Relaxed structures from a DFT study of the Rh2Si-terminated MnP-type RhSi(101) / 7 atomic planes of N-terminated rock-salt TiN(111) / Rh2Si-terminated MnP-type RhSi(101) junction

They can include metastable forms and reference structures, such as a clean host or a free molecule. Learned potentials proposed many of the starting structures, and made any amorphous part.

The stack (56 N, 95 Rh, 95 Si and 42 Ti atoms), relaxed in r2SCAN under constraints:
288
Lattice="10.4354 0 0 2.9804 10.1425 0 0 0 46" pbc="T T F"
Rh 7.963 0.709 6.523
Rh 1.795 1.968 6.5
Rh 6.099 3.244 6.523
Rh 10.367 4.504 6.5
Rh 4.235 5.78 6.523
Rh 8.503 7.039 6.5
Rh 12.807 8.316 6.523
Rh 6.64 9.575 6.5
Si 5.577 0.893 6.742
Si 3.713 3.429 6.742
Si 1.849 5.964 6.742
Si 10.421 8.5 6.742
Si 10.352 0.546 7.233
Si 8.489 3.082 7.233
Si 6.625 5.617 7.233
Si 4.761 8.153 7.233
Si 2.355 0.426 8.266
Si 10.927 2.962 8.266
Si 9.063 5.497 8.266
Si 7.199 8.033 8.266
Si 7.131 0.079 8.757
Si 5.267 2.615 8.757
Si 3.403 5.151 8.757
Si 11.975 7.686 8.757
Rh 4.745 0.263 8.977
Rh 9.048 1.54 9
Rh 2.881 2.799 8.977
Rh 7.185 4.075 9
Rh 11.453 5.335 8.977
Rh 5.321 6.611 9
Rh 9.589 7.87 8.977
Rh 3.457 9.147 9
Rh 2.29 0.373 10.686
Rh 6.558 1.632 10.664
Rh 10.862 2.909 10.686
Rh 4.694 4.168 10.664
Rh 8.998 5.444 10.686
Rh 2.831 6.704 10.664
Rh 7.134 7.98 10.686
Rh 11.402 9.239 10.664
Si 10.34 0.557 10.906
Si 8.476 3.093 10.906
Si 6.612 5.628 10.906
Si 4.748 8.164 10.906
Si 4.68 0.21 11.397
Si 2.816 2.746 11.397
Si 11.388 5.282 11.397
Si 9.524 7.817 11.397
Si 7.114 0.116 12.435
Si 5.266 2.636 12.422
Si 3.389 5.151 12.382
Si 11.97 7.685 12.411
Si 10.026 2.266 12.987
Si 8.17 4.831 12.992
Si 6.328 7.355 12.986
Si 4.433 9.868 12.981
Rh 7.648 2.483 13.143
Rh 1.49 3.689 13.123
Rh 5.803 5.017 13.124
Rh 3.961 7.526 13.145
Rh 12.445 10.047 13.095
Rh 3.356 1.203 13.15
Rh 10.057 6.286 13.18
Rh 8.213 8.824 13.17
Rh 3.341 5.008 14.72
Rh 0.869 1.23 14.763
Rh 12.082 7.545 14.849
Si 4.66 0.264 14.88
Rh 7.006 0.278 14.896
Rh 5.185 2.649 14.86
Rh 9.47 3.811 14.871
Si 11.42 5.238 14.886
Rh 7.585 6.493 14.911
Si 9.574 7.884 14.928
Rh 5.709 8.87 14.947
Si 2.778 2.722 14.979
Si 12.32 9.81 15.365
Si 7.604 2.546 15.539
Si 5.706 5.115 15.494
Si 3.926 7.362 15.553
Rh 10.546 5.282 17.015
Rh 10.434 8.502 16.997
Rh 2.19 1.838 17.067
Si 10.34 2.845 17.134
Rh 6.491 3.765 17.105
Si 7.974 7.629 17.114
Rh 7.27 9.944 17.057
Rh 10.258 0.439 17.21
Rh 4.179 5.736 17.208
Si 7.814 0.71 17.304
Si 4.531 2.409 17.289
Si 2.244 4.257 17.286
Si 12.373 6.922 17.274
Si 5.016 9.356 17.259
N 7.615 7.17 18.8
N 7.388 1.289 18.906
N 10.019 2.807 18.914
N 7.462 4.22 18.949
N 5.02 8.648 18.89
N 4.784 2.734 19
N 10.158 5.696 19.031
N 2.359 7.166 18.959
N 2.171 1.395 19.116
N 2.285 4.248 19.056
N 4.932 5.713 19.059
N 10.264 8.588 19.067
N 12.921 10.041 19.117
N 7.718 10.06 19.073
Ti 8.429 5.645 19.883
Ti 5.891 7.136 19.917
Ti 0.468 1.307 20.035
Ti 5.678 1.299 20.043
Ti 8.342 2.785 19.964
Ti 5.815 4.235 19.978
Ti 10.961 4.241 20.039
Ti 11.057 7.108 20.035
Ti 3.301 8.577 20.041
Ti 8.577 8.587 20.02
Ti 6.025 10.04 20.026
Ti 3.103 2.768 20.111
Ti 3.249 5.676 20.058
Ti 11.204 9.98 20.089
N 9.12 1.349 21.335
N 6.566 2.778 21.298
N 4.017 4.233 21.344
N 9.214 4.223 21.278
N 6.685 5.698 21.268
N 11.895 5.681 21.336
N 9.32 7.12 21.312
N 4.143 7.151 21.313
N 6.778 8.57 21.311
N 12.015 8.569 21.347
N 4.244 10.033 21.348
N 9.445 10.025 21.336
N 3.913 1.327 21.369
N 1.342 2.791 21.368
Ti 7.384 1.325 22.539
Ti 10.053 2.786 22.542
Ti 7.495 4.225 22.502
Ti 4.938 5.674 22.541
Ti 10.138 5.662 22.523
Ti 2.375 7.118 22.538
Ti 7.595 7.119 22.522
Ti 10.275 8.581 22.548
Ti 2.18 1.337 22.603
Ti 4.828 2.789 22.573
Ti 2.279 4.235 22.582
Ti 5.051 8.569 22.558
Ti 7.713 10.018 22.571
Ti 12.958 10.047 22.562
N 8.319 2.776 23.738
N 8.416 5.667 23.739
N 11.074 7.122 23.744
N 0.446 1.343 23.805
N 5.657 1.33 23.785
N 3.108 2.793 23.821
N 5.754 4.229 23.764
N 10.979 4.219 23.764
N 3.2 5.676 23.776
N 5.875 7.128 23.78
N 3.325 8.576 23.761
N 8.511 8.557 23.79
N 5.97 10.004 23.824
N 11.186 10.026 23.755
Ti 9.142 1.321 25.048
Ti 6.552 2.798 25.042
Ti 11.882 5.725 25.047
Ti 9.346 7.136 25.049
Ti 12.023 8.592 25.017
Ti 3.89 1.325 25.094
Ti 1.341 2.767 25.106
Ti 3.991 4.257 25.104
Ti 9.201 4.259 25.078
Ti 6.616 5.664 25.062
Ti 4.076 7.109 25.062
Ti 9.401 10.024 25.073
Ti 6.76 8.57 25.165
Ti 4.226 10.055 25.158
N 7.508 4.172 25.998
N 10.16 5.664 25.986
N 2.383 7.121 26.036
N 12.929 9.998 26.006
N 2.214 1.332 26.12
N 7.401 1.329 26.055
N 4.938 5.66 26.056
N 10.323 8.532 26.129
N 7.722 9.985 26.081
N 10.097 2.755 26.172
N 2.277 4.265 26.197
N 7.641 7.04 26.159
N 4.987 8.536 26.246
N 4.836 2.812 26.293
Si 7.568 1.359 27.814
Si 1.87 4.768 27.823
Si 7.701 6.378 27.835
Si 10.768 8.797 27.823
Rh 3.345 1.696 27.868
Si 5.275 3.385 27.93
Rh 9.925 5.226 27.94
Si 4.332 8.185 27.925
Rh 8.699 10.03 27.856
Rh 9.73 0.26 28.04
Si 9.824 2.788 27.951
Rh 7.602 3.777 28.064
Rh 5.429 5.792 28.079
Rh 2.174 7.16 28.143
Rh 6.63 8.458 28.289
Si 1.56 0.54 28.781
Si 2.204 2.963 29.525
Si 8.705 8.348 29.601
Si 4.073 0.331 29.654
Si 10.861 5.892 29.822
Si 6.994 2.783 30.132
Si 8.765 0.297 30.183
Rh 10.637 1.813 30.186
Si 5.082 5.176 30.25
Rh 4.563 2.776 30.252
Rh 2.747 5.211 30.259
Rh 7.012 6.615 30.328
Si 3.05 7.694 30.293
Rh 11.007 8.177 30.301
Rh 6.409 0.493 30.413
Rh 8.906 4.279 30.38
Rh 5.041 9.095 30.422
Rh 3.969 0.437 32.033
Rh 8.27 1.795 32.021
Rh 2.085 2.969 31.973
Rh 6.386 4.246 31.999
Rh 4.483 6.768 32.017
Rh 8.759 8.1 32.023
Rh 13.048 9.381 31.989
Rh 10.7 5.614 32.073
Si 1.589 0.635 32.193
Si 10.155 3.248 32.208
Si 8.282 5.739 32.202
Si 6.409 8.225 32.23
Si 4.471 2.824 32.718
Si 2.613 5.351 32.723
Si 11.175 7.956 32.743
Si 6.358 0.338 32.767
Si 8.784 0.196 33.766
Si 6.92 2.732 33.766
Si 5.057 5.267 33.766
Si 3.193 7.803 33.766
Si 1.261 2.385 34.256
Si 9.832 4.92 34.256
Si 7.968 7.456 34.256
Si 6.105 9.992 34.256
Rh 0.738 0.033 34.476
Rh 5.042 1.31 34.499
Rh 9.31 2.569 34.476
Rh 3.178 3.845 34.499
Rh 7.446 5.104 34.476
Rh 11.75 6.381 34.499
Rh 5.583 7.64 34.476
Rh 9.886 8.917 34.499
Rh 8.719 0.143 36.186
Rh 2.552 1.402 36.163
Rh 6.855 2.679 36.186
Rh 11.123 3.938 36.163
Rh 4.992 5.214 36.186
Rh 9.26 6.473 36.163
Rh 3.128 7.75 36.186
Rh 7.396 9.009 36.163
Si 6.333 0.327 36.405
Si 4.469 2.863 36.405
Si 2.606 5.398 36.405
Si 11.177 7.934 36.405
Si 9.245 2.516 36.896
Si 7.381 5.052 36.896
Si 5.517 7.587 36.896
Si 3.654 10.123 36.896
Si 1.248 2.396 37.929
Si 9.819 4.932 37.929
Si 7.956 7.467 37.929
Si 6.092 10.003 37.929
Si 6.023 2.049 38.42
Si 4.159 4.585 38.42
Si 2.296 7.12 38.42
Si 10.867 9.656 38.42
Rh 3.637 2.233 38.64
Rh 1.774 4.769 38.64
Rh 10.345 7.304 38.64
Rh 8.482 9.84 38.64
Rh 9.805 0.974 38.663
Rh 7.941 3.51 38.663
Rh 6.077 6.045 38.663
Rh 4.213 8.581 38.663

The stack (56 N, 96 Rh, 96 Si and 42 Ti atoms), relaxed in r2SCAN under constraints:
290
Lattice="10.4354 0 0 2.9804 10.1425 0 0 0 46" pbc="T T F"
Rh 7.963 0.709 6.523
Rh 1.795 1.968 6.5
Rh 6.099 3.244 6.523
Rh 10.367 4.504 6.5
Rh 4.235 5.78 6.523
Rh 8.503 7.039 6.5
Rh 12.807 8.316 6.523
Rh 6.64 9.575 6.5
Si 5.577 0.893 6.742
Si 3.713 3.429 6.742
Si 1.849 5.964 6.742
Si 10.421 8.5 6.742
Si 10.352 0.546 7.233
Si 8.489 3.082 7.233
Si 6.625 5.617 7.233
Si 4.761 8.153 7.233
Si 2.355 0.426 8.266
Si 10.927 2.962 8.266
Si 9.063 5.497 8.266
Si 7.199 8.033 8.266
Si 7.131 0.079 8.757
Si 5.267 2.615 8.757
Si 3.403 5.151 8.757
Si 11.975 7.686 8.757
Rh 4.745 0.263 8.977
Rh 9.048 1.54 9
Rh 2.881 2.799 8.977
Rh 7.185 4.075 9
Rh 11.453 5.335 8.977
Rh 5.321 6.611 9
Rh 9.589 7.87 8.977
Rh 3.457 9.147 9
Rh 2.29 0.373 10.686
Rh 6.558 1.632 10.664
Rh 10.862 2.909 10.686
Rh 4.694 4.168 10.664
Rh 8.998 5.444 10.686
Rh 2.831 6.704 10.664
Rh 7.134 7.98 10.686
Rh 11.402 9.239 10.664
Si 10.34 0.557 10.906
Si 8.476 3.093 10.906
Si 6.612 5.628 10.906
Si 4.748 8.164 10.906
Si 4.68 0.21 11.397
Si 2.816 2.746 11.397
Si 11.388 5.282 11.397
Si 9.524 7.817 11.397
Si 7.123 0.127 12.44
Si 5.265 2.652 12.444
Si 3.379 5.14 12.395
Si 11.977 7.664 12.419
Si 6.309 7.394 12.934
Si 10.016 2.23 12.955
Si 8.149 4.841 12.966
Si 4.434 9.881 12.96
Rh 1.466 3.683 13.141
Rh 5.768 5.037 13.128
Rh 3.958 7.52 13.138
Rh 8.233 8.853 13.147
Rh 12.451 10.007 13.09
Rh 3.35 1.231 13.163
Rh 7.65 2.508 13.19
Rh 10.106 6.238 13.172
Rh 3.327 4.984 14.747
Rh 7.681 6.518 14.734
Rh 0.828 1.2 14.781
Rh 5.704 9.004 14.834
Si 4.654 0.3 14.913
Rh 6.988 0.267 14.909
Rh 5.172 2.7 14.913
Rh 12.145 7.443 14.862
Si 9.667 7.924 14.87
Si 2.741 2.694 15.03
Rh 9.53 3.671 14.974
Si 11.407 5.18 14.979
Si 12.294 9.728 15.341
Si 5.664 5.144 15.507
Si 7.531 2.516 15.637
Si 4.014 7.27 15.558
Si 8.172 4.94 16.387
Rh 6.092 7.159 16.868
Rh 10.542 8.455 17.02
Rh 2.132 1.704 17.098
Rh 10.439 5.221 17.121
Rh 7.286 9.83 17.085
Rh 10.247 0.257 17.224
Si 4.458 2.095 17.238
Si 10.346 2.695 17.21
Si 8.386 7.434 17.244
Si 7.863 0.705 17.34
Rh 6.392 3.779 17.297
Rh 4.022 5.588 17.304
Si 12.387 6.817 17.334
Si 5.016 9.24 17.324
Si 2.168 4.121 17.352
N 4.896 2.667 18.874
N 7.727 7.086 18.921
N 7.456 1.214 18.967
N 10.069 2.726 18.989
N 7.518 4.145 19.049
N 2.393 7.087 19.029
N 5.075 8.58 19.001
N 2.329 4.149 19.111
N 4.993 5.634 19.083
N 10.329 8.501 19.127
N 7.778 9.963 19.107
N 2.23 1.309 19.162
N 10.219 5.619 19.158
N 12.987 9.958 19.175
Ti 8.49 5.564 20.01
Ti 5.956 7.051 19.99
Ti 0.535 1.221 20.076
Ti 5.741 1.221 20.061
Ti 3.182 2.685 20.127
Ti 8.396 2.71 20.051
Ti 5.844 4.157 20.08
Ti 11.032 4.159 20.126
Ti 3.315 5.597 20.091
Ti 11.126 7.03 20.132
Ti 3.363 8.485 20.107
Ti 8.634 8.515 20.112
Ti 11.263 9.897 20.12
Ti 6.093 9.957 20.1
N 6.744 5.616 21.343
N 3.985 1.251 21.401
N 9.185 1.262 21.4
N 1.412 2.701 21.423
N 6.623 2.687 21.352
N 4.079 4.146 21.38
N 9.282 4.135 21.362
N 11.962 5.594 21.407
N 9.389 7.044 21.404
N 4.207 7.062 21.371
N 6.844 8.491 21.378
N 12.076 8.493 21.414
N 9.513 9.948 21.387
N 4.303 9.955 21.412
Ti 7.437 1.244 22.592
Ti 2.247 1.26 22.65
Ti 4.899 2.698 22.613
Ti 10.117 2.698 22.613
Ti 7.551 4.135 22.576
Ti 2.362 4.152 22.633
Ti 5.001 5.589 22.598
Ti 10.193 5.577 22.605
Ti 2.437 7.031 22.605
Ti 7.653 7.043 22.602
Ti 5.125 8.495 22.624
Ti 10.342 8.507 22.621
Ti 7.778 9.949 22.628
Ti 13.021 9.961 22.62
N 5.719 1.25 23.846
N 8.386 2.694 23.803
N 5.814 4.145 23.824
N 11.048 4.134 23.825
N 3.265 5.59 23.838
N 8.475 5.583 23.813
N 5.935 7.047 23.847
N 11.138 7.045 23.812
N 3.389 8.494 23.821
N 11.252 9.944 23.818
N 0.517 1.26 23.863
N 3.175 2.709 23.874
N 8.572 8.476 23.855
N 6.035 9.922 23.883
Ti 3.954 1.239 25.145
Ti 9.201 1.237 25.099
Ti 6.616 2.71 25.098
Ti 9.263 4.175 25.149
Ti 6.685 5.581 25.126
Ti 11.951 5.641 25.105
Ti 4.144 7.023 25.113
Ti 9.416 7.053 25.118
Ti 12.088 8.508 25.094
Ti 9.463 9.941 25.134
Ti 1.402 2.685 25.174
Ti 4.057 4.174 25.164
Ti 6.823 8.487 25.235
Ti 4.288 9.973 25.217
N 7.469 1.247 26.115
N 7.568 4.086 26.063
N 5 5.575 26.118
N 10.227 5.58 26.05
N 2.45 7.036 26.099
N 7.785 9.904 26.143
N 12.995 9.919 26.068
N 2.281 1.251 26.177
N 10.165 2.669 26.236
N 7.704 6.958 26.225
N 10.386 8.452 26.197
N 2.343 4.181 26.259
N 5.051 8.452 26.305
N 4.902 2.728 26.351
Si 7.63 1.276 27.874
Rh 3.406 1.617 27.928
Si 1.935 4.69 27.885
Si 7.764 6.296 27.902
Si 10.827 8.721 27.892
Rh 8.757 9.951 27.921
Si 9.887 2.701 28.015
Si 5.34 3.3 27.988
Rh 9.987 5.138 28.001
Si 4.396 8.099 27.982
Rh 9.794 0.176 28.105
Rh 7.666 3.692 28.127
Rh 5.493 5.708 28.14
Rh 2.237 7.082 28.205
Rh 6.69 8.377 28.355
Si 1.624 0.458 28.84
Si 2.267 2.88 29.589
Si 4.134 0.251 29.717
Si 8.765 8.269 29.667
Si 10.92 5.81 29.885
Si 8.826 0.216 30.247
Si 7.057 2.701 30.195
Rh 10.702 1.727 30.252
Rh 4.626 2.695 30.313
Rh 2.81 5.129 30.318
Si 5.144 5.096 30.313
Rh 8.969 4.196 30.444
Rh 7.074 6.534 30.392
Si 3.112 7.614 30.355
Rh 11.069 8.096 30.363
Rh 6.471 0.412 30.478
Rh 5.099 9.018 30.488
Rh 2.148 2.888 32.036
Rh 4.029 0.358 32.096
Rh 8.331 1.713 32.085
Rh 6.447 4.164 32.062
Rh 10.762 5.532 32.136
Rh 4.544 6.685 32.079
Rh 8.82 8.018 32.087
Rh 13.108 9.299 32.053
Si 1.648 0.554 32.258
Si 10.217 3.166 32.271
Si 8.344 5.657 32.265
Si 6.469 8.144 32.292
Si 6.419 0.256 32.831
Si 4.532 2.743 32.781
Si 2.674 5.269 32.785
Si 11.236 7.874 32.806
Si 8.845 0.114 33.828
Si 6.981 2.65 33.828
Si 5.117 5.185 33.828
Si 3.254 7.721 33.828
Si 1.321 2.303 34.319
Si 9.893 4.838 34.319
Si 8.029 7.374 34.319
Si 6.165 9.91 34.319
Rh 9.371 2.487 34.539
Rh 7.507 5.022 34.539
Rh 5.643 7.558 34.539
Rh 3.78 10.094 34.539
Rh 5.103 1.228 34.562
Rh 3.239 3.763 34.562
Rh 11.811 6.299 34.562
Rh 9.947 8.835 34.562
Rh 8.78 0.061 36.248
Rh 2.612 1.32 36.226
Rh 6.916 2.597 36.248
Rh 11.184 3.856 36.226
Rh 5.052 5.132 36.248
Rh 9.32 6.391 36.226
Rh 3.189 7.668 36.248
Rh 7.457 8.927 36.226
Si 6.394 0.245 36.468
Si 4.53 2.781 36.468
Si 2.666 5.316 36.468
Si 11.238 7.852 36.468
Si 9.306 2.434 36.959
Si 7.442 4.97 36.959
Si 5.578 7.505 36.959
Si 3.715 10.041 36.959
Si 1.308 2.314 37.992
Si 9.88 4.849 37.992
Si 8.016 7.385 37.992
Si 6.153 9.921 37.992
Si 6.084 1.967 38.483
Si 4.22 4.503 38.483
Si 2.356 7.038 38.483
Si 10.928 9.574 38.483
Rh 9.865 0.892 38.725
Rh 3.698 2.151 38.703
Rh 8.002 3.428 38.725
Rh 1.834 4.687 38.703
Rh 6.138 5.963 38.725
Rh 10.406 7.222 38.703
Rh 4.274 8.499 38.725
Rh 8.542 9.758 38.703

One of the parted halves (56 N, 47 Rh, 47 Si and 42 Ti atoms), relaxed in r2SCAN with the first 48 atoms held:
192
Lattice="10.4354 0 0 2.9804 10.1425 0 0 0 46" pbc="T T F"
Rh 3.573 0.089 6.523
Rh 7.841 1.349 6.5
Rh 1.71 2.625 6.523
Rh 5.978 3.884 6.5
Rh 10.281 5.161 6.523
Rh 4.114 6.42 6.5
Rh 8.418 7.696 6.523
Rh 12.686 8.956 6.5
Si 1.188 0.274 6.742
Si 9.759 2.809 6.742
Si 7.896 5.345 6.742
Si 6.032 7.88 6.742
Si 4.099 2.462 7.233
Si 2.236 4.998 7.233
Si 10.807 7.534 7.233
Si 8.944 10.069 7.233
Si 6.537 2.342 8.266
Si 4.674 4.878 8.266
Si 2.81 7.414 8.266
Si 11.382 9.949 8.266
Si 0.878 1.996 8.757
Si 9.449 4.531 8.757
Si 7.586 7.067 8.757
Si 5.722 9.602 8.757
Rh 4.659 0.92 9
Rh 8.927 2.18 8.977
Rh 2.795 3.456 9
Rh 7.063 4.715 8.977
Rh 11.367 5.992 9
Rh 5.2 7.251 8.977
Rh 9.503 8.527 9
Rh 3.336 9.786 8.977
Rh 2.169 1.013 10.664
Rh 6.472 2.289 10.686
Rh 10.74 3.549 10.664
Rh 4.609 4.825 10.686
Rh 8.877 6.084 10.664
Rh 2.745 7.361 10.686
Rh 7.013 8.62 10.664
Rh 11.316 9.896 10.686
Si 4.087 2.473 10.906
Si 2.223 5.009 10.906
Si 10.794 7.545 10.906
Si 8.931 10.08 10.906
Si 8.862 2.127 11.397
Si 6.998 4.662 11.397
Si 5.135 7.198 11.397
Si 3.271 9.734 11.397
Si 0.857 1.994 12.391
Si 9.41 4.535 12.405
Si 7.601 7.077 12.408
Si 5.745 9.648 12.412
Si 12.368 6.757 12.949
Si 5.604 1.662 12.98
Si 3.817 4.238 12.993
Si 10.472 9.215 13.042
Rh 3.244 1.935 13.139
Rh 1.396 4.378 13.105
Rh 3.839 8.236 13.138
Rh 8.104 9.416 13.134
Rh 9.401 0.466 13.151
Rh 7.425 3.209 13.191
Rh 5.739 5.638 13.163
Rh 10.014 6.86 13.154
Rh 0.738 1.91 14.746
Si 8.858 2.106 14.706
Rh 3.303 5.857 14.727
Rh 6.82 0.742 14.832
Rh 9.351 4.555 14.832
Rh 7.593 6.943 14.798
Si 5.262 7.319 14.835
Rh 5.774 9.653 14.816
Si 3.245 9.696 14.942
Rh 11.804 8.195 14.951
Rh 4.904 3.426 15.098
Si 6.904 4.689 15.197
Si 11.695 4.525 15.404
Si 2.99 2.079 15.482
Si 8.175 9.307 15.507
Si 10.032 6.749 15.635
Rh 7.844 2.845 16.553
Rh 4.237 0.859 16.902
Rh 1.189 0.107 16.996
Rh 1.878 6.019 17.027
Rh 4.447 7.173 17.022
Rh 1.469 2.973 17.127
Si 4.06 4.784 17.055
Si 9.791 4.18 17.219
Si 6.731 6.327 17.163
Rh 8.631 7.749 17.196
Si 12.789 8.549 17.168
Si 9.815 1.653 17.305
Si 6.277 8.868 17.329
Si 6.418 1.432 17.72
N 6.803 2.839 18.822
N 4.264 4.409 18.8
N 6.901 5.835 18.843
N 12.247 8.788 18.839
N 6.722 0.161 18.888
N 4.217 1.494 18.935
N 9.501 4.464 18.895
N 9.397 1.532 18.999
N 12.11 5.9 19.03
N 9.579 7.365 18.982
N 6.949 8.772 18.958
N 1.486 0.048 19.064
N 1.597 2.987 19.092
N 4.385 7.353 19.071
Ti 2.491 1.477 19.907
Ti 2.559 4.409 19.928
Ti 7.722 4.366 19.918
Ti 10.525 8.774 19.878
Ti 4.993 0.06 20.037
Ti 10.254 0.056 19.989
Ti 5.091 2.949 19.954
Ti 5.199 5.847 19.975
Ti 10.431 5.881 19.982
Ti 2.661 7.277 19.954
Ti 7.89 7.29 19.974
Ti 7.682 1.519 20.13
Ti 10.342 2.961 20.054
Ti 5.287 8.732 20.118
N 6.013 4.397 21.231
N 3.24 0.076 21.315
N 8.473 0.052 21.291
N 0.677 1.507 21.321
N 5.901 1.515 21.287
N 3.348 2.967 21.269
N 8.574 2.974 21.286
N 11.216 4.434 21.306
N 3.447 5.854 21.279
N 8.656 5.852 21.252
N 6.114 7.289 21.305
N 11.324 7.34 21.277
N 3.541 8.75 21.33
N 8.776 8.762 21.273
Ti 6.698 0.063 22.53
Ti 4.187 1.511 22.511
Ti 1.615 2.973 22.531
Ti 6.809 2.962 22.511
Ti 4.286 4.407 22.489
Ti 9.444 4.414 22.516
Ti 6.913 5.833 22.493
Ti 12.125 5.858 22.531
Ti 9.569 7.316 22.515
Ti 7.035 8.741 22.549
Ti 12.228 8.772 22.516
Ti 1.498 0.091 22.566
Ti 9.361 1.534 22.575
Ti 4.358 7.302 22.577
N 4.979 0.049 23.673
N 10.203 0.058 23.676
N 2.428 1.511 23.676
N 7.647 1.498 23.666
N 5.084 2.96 23.659
N 10.313 2.958 23.666
N 2.534 4.403 23.654
N 7.751 4.405 23.658
N 5.193 5.848 23.661
N 10.418 5.855 23.653
N 2.641 7.295 23.66
N 7.86 7.296 23.657
N 5.303 8.747 23.682
N 10.515 8.738 23.658
Ti 3.19 0.094 25.22
Ti 8.407 0.091 25.215
Ti 0.634 1.545 25.222
Ti 5.848 1.54 25.204
Ti 3.293 2.99 25.195
Ti 8.51 2.992 25.211
Ti 5.951 4.438 25.194
Ti 11.171 4.438 25.199
Ti 3.396 5.886 25.206
Ti 8.615 5.888 25.194
Ti 6.06 7.338 25.218
Ti 11.276 7.333 25.198
Ti 3.507 8.788 25.223
Ti 8.723 8.785 25.211
N 1.481 0.065 26.001
N 6.695 0.06 25.987
N 4.144 1.516 25.988
N 9.357 1.513 25.994
N 1.59 2.967 25.988
N 6.8 2.96 25.98
N 4.248 4.41 25.98
N 9.466 4.41 25.981
N 6.91 5.853 25.979
N 12.125 5.857 25.982
N 4.351 7.305 25.994
N 9.571 7.3 25.982
N 7.017 8.753 25.996
N 12.229 8.751 25.986

One of the parted halves (48 Rh and 48 Si atoms), relaxed in r2SCAN with the first 48 atoms held:
96
Lattice="10.4354 0 0 2.9804 10.1425 0 0 0 46" pbc="T T F"
Si 6.051 0.167 33.643
Si 4.187 2.702 33.643
Si 2.323 5.238 33.643
Si 10.895 7.774 33.643
Si 8.963 2.356 34.134
Si 7.099 4.891 34.134
Si 5.235 7.427 34.134
Si 3.371 9.963 34.134
Rh 8.441 0.004 34.353
Rh 2.309 1.281 34.376
Rh 6.577 2.54 34.353
Rh 10.88 3.816 34.376
Rh 4.713 5.075 34.353
Rh 9.017 6.352 34.376
Rh 2.849 7.611 34.353
Rh 7.153 8.887 34.376
Rh 10.254 1.373 36.04
Rh 8.39 3.909 36.04
Rh 6.526 6.444 36.04
Rh 4.662 8.98 36.04
Rh 5.986 0.114 36.063
Rh 4.122 2.65 36.063
Rh 2.258 5.185 36.063
Rh 10.83 7.721 36.063
Si 3.6 0.298 36.283
Si 1.736 2.834 36.283
Si 10.308 5.369 36.283
Si 8.444 7.905 36.283
Si 6.512 2.487 36.773
Si 4.648 5.022 36.773
Si 2.784 7.558 36.773
Si 11.356 10.094 36.773
Si 8.95 2.367 37.807
Si 7.086 4.902 37.807
Si 5.222 7.438 37.807
Si 3.358 9.974 37.807
Si 3.29 2.02 38.297
Si 1.426 4.556 38.297
Si 9.998 7.091 38.297
Si 8.134 9.627 38.297
Rh 7.071 0.945 38.54
Rh 0.904 2.204 38.517
Rh 5.208 3.48 38.54
Rh 9.476 4.74 38.517
Rh 3.344 6.016 38.54
Rh 7.612 7.275 38.517
Rh 11.916 8.552 38.54
Rh 5.748 9.811 38.517
Rh 6.843 0.745 27.827
Rh 0.668 1.996 27.815
Rh 4.971 3.297 27.829
Rh 9.241 4.532 27.814
Rh 3.114 5.815 27.831
Rh 7.385 7.073 27.816
Rh 11.695 8.342 27.828
Rh 5.521 9.611 27.814
Si 4.468 0.956 27.975
Si 2.594 3.48 27.972
Si 11.17 6.011 27.97
Si 9.316 8.552 27.977
Si 9.236 0.574 28.411
Si 7.369 3.115 28.412
Si 5.512 5.658 28.405
Si 3.653 8.188 28.399
Si 1.269 0.485 29.459
Si 9.836 3.019 29.458
Si 7.977 5.557 29.458
Si 6.116 8.097 29.458
Si 6.048 0.145 29.985
Si 4.184 2.687 29.986
Si 2.322 5.218 29.987
Si 10.896 7.75 29.985
Rh 3.674 0.347 30.207
Rh 7.976 1.607 30.234
Rh 1.807 2.875 30.208
Rh 6.111 4.152 30.234
Rh 10.382 5.408 30.207
Rh 4.25 6.687 30.233
Rh 8.52 7.947 30.209
Rh 12.827 9.211 30.234
Rh 1.226 0.451 31.894
Rh 5.489 1.708 31.888
Rh 9.797 2.983 31.895
Rh 3.625 4.244 31.888
Rh 7.934 5.522 31.894
Rh 12.197 6.777 31.888
Rh 6.072 8.06 31.894
Rh 10.333 9.313 31.889
Si 9.277 0.632 32.119
Si 7.413 3.171 32.119
Si 5.55 5.708 32.121
Si 3.686 8.241 32.122
Si 3.609 0.285 32.62
Si 1.745 2.82 32.62
Si 10.317 5.355 32.62
Si 8.453 7.892 32.621
